Crystal record: Na2LiIrBr6 (P-3m1)

Na2LiIrBr6 was built from Cs2LiIrBr6 (P-3m1; itself a constructed crystal) by replacing Cs by Na.

The geometry is from r2SCAN (our DFT code, 500 eV cutoff) under symmetry constraints. Single-point runs followed with the hybrid HSE06 (our DFT code). Values from PBEsol (our DFT code) follow a separate relaxation.

Computing times, on virtual CPUs of a shared AMD EPYC server
Method | k-points | One run
r2SCAN (our DFT code) | 4×4×4 | 30 s on 1 CPU
PBEsol (our DFT code) | 4×4×4 | 20 s on 1 CPU
rSCAN (GPAW) | 4×4×4 | not given
DD-PBE0 (VASP) | 2×2×2 | not given
HSE06 (our DFT code) | 3×3×3 | 71 s on 1 CPU
One run is the wall time to compute the 10-atom cell from scratch, at fixed geometry with those k-points, plus any analysis of its bands, orbitals and charges, which differs between methods. One run of DD-PBE0 (VASP) leaves out the run for its permittivity. Semilocal runs correct the energies, forces and stresses of HSE06 (our DFT code) for a coarse k-mesh, and a single run's time leaves them out.

An atom moved by 0.8 Å as the cell relaxed, so its bonds may not be those that it was built with. A machine-learned potential finds that this structure, once disturbed, distorts and gains at least 66 meV per atom. Spin-orbit coupling is left out of the properties listed below, though the crystal holds Ir. The formation energy's elemental references include the Br2 molecule. The HSE06 k-mesh is coarse, which can put its gap about 0.05 eV off.

Method | Band gap (eV) | Formation energy (eV/atom) | Volume per atom (Å³) | Harmonic-mean electron mass (m_e)
r2SCAN | 2.05 | −1.249 | 29.88 | 0.982
HSE06 | 3.11 | n/a | n/a | 0.902
PBEsol | 1.63 | −1.107 | 28.73 | 0.892

In r2SCAN the gap is indirect; the valence edge is mainly Ir d and Br p; the conduction edge is mainly Ir d and Br p. The hybrid DD-PBE0 in the program VASP disagrees on the band gap, giving 4.53 eV.

At 0 K, r2SCAN finds it unstable, with imaginary vibration at the zone centre (down to 52i cm⁻¹).

The crystal is trigonal (P-3m1). Its primitive cell in extended XYZ format, in Å:
10
Lattice="7.2766 0 0 -3.6383 6.3018 0 0 0 6.5154" pbc="T T T"
Li 0 0 0
Br 1.758 1.015 4.719
Br 1.88 5.287 1.797
Br 5.519 1.015 4.719
Br -1.88 5.287 1.797
Br 3.638 4.272 4.719
Br 0 2.03 1.797
Na 3.638 2.101 2.663
Na 0 4.201 3.853
Ir 0 0 3.258